Relaxed crystal structures

ScFeH3 (Cmcm), relaxed in r2SCAN:
{"group": "Cmcm", "cell": {"a": 3.455, "b": 10.596, "c": 4.299}, "sites": [["Sc", "4c", 0, 0.132, 0.25], ["Fe", "4c", 0, 0.4256, 0.25], ["H", "4c", 0, 0.9286, 0.25], ["H", "8f", 0, 0.3144, 0.4964]]}

ScTiFeSi2 (C2/m), relaxed in r2SCAN:
{"group": "C2/m", "cell": {"a": 9.524, "b": 3.915, "c": 9.31, "beta": 119.56}, "sites": [["Sc", "4i", -0.0061, 0, 0.3214], ["Ti", "4i", 0.177, 0, 0.0981], ["Fe", "4i", 0.2795, 0, 0.6294], ["Si", "4i", 0.3495, 0, 0.4251], ["Si", "4i", 0.4795, 0, 0.1174]]}

ScVFeSi2 (C2/m), relaxed in r2SCAN:
{"group": "C2/m", "cell": {"a": 9.3, "b": 4.012, "c": 9.157, "beta": 120.41}, "sites": [["Sc", "4i", -0.0114, 0, 0.3154], ["V", "4i", 0.1644, 0, 0.0921], ["Fe", "4i", 0.2804, 0, 0.6293], ["Si", "4i", 0.3458, 0, 0.4205], ["Si", "4i", 0.4719, 0, 0.1134]]}

ScVFeSi2 (C2/m), no spin, relaxed in r2SCAN:
{"group": "C2/m", "cell": {"a": 9.275, "b": 3.917, "c": 9.054, "beta": 120.33}, "sites": [["Sc", "4i", -0.0094, 0, 0.3196], ["V", "4i", 0.1628, 0, 0.0927], ["Fe", "4i", 0.2807, 0, 0.6307], ["Si", "4i", 0.3446, 0, 0.419], ["Si", "4i", 0.4695, 0, 0.1137]]}

ScNbFeSi2 (C2/m), relaxed in r2SCAN:
{"group": "C2/m", "cell": {"a": 9.548, "b": 3.89, "c": 9.251, "beta": 118.69}, "sites": [["Sc", "4i", -0.0016, 0, 0.3248], ["Nb", "4i", 0.1826, 0, 0.0942], ["Fe", "4i", 0.279, 0, 0.6303], ["Si", "4i", 0.351, 0, 0.4254], ["Si", "4i", 0.483, 0, 0.1209]]}

ScTaFeSi2 (C2/m), relaxed in r2SCAN:
{"group": "C2/m", "cell": {"a": 9.464, "b": 3.89, "c": 9.163, "beta": 118.47}, "sites": [["Sc", "4i", -0.0022, 0, 0.3248], ["Ta", "4i", 0.1811, 0, 0.0932], ["Fe", "4i", 0.2778, 0, 0.6308], ["Si", "4i", 0.3506, 0, 0.4252], ["Si", "4i", 0.4825, 0, 0.1228]]}
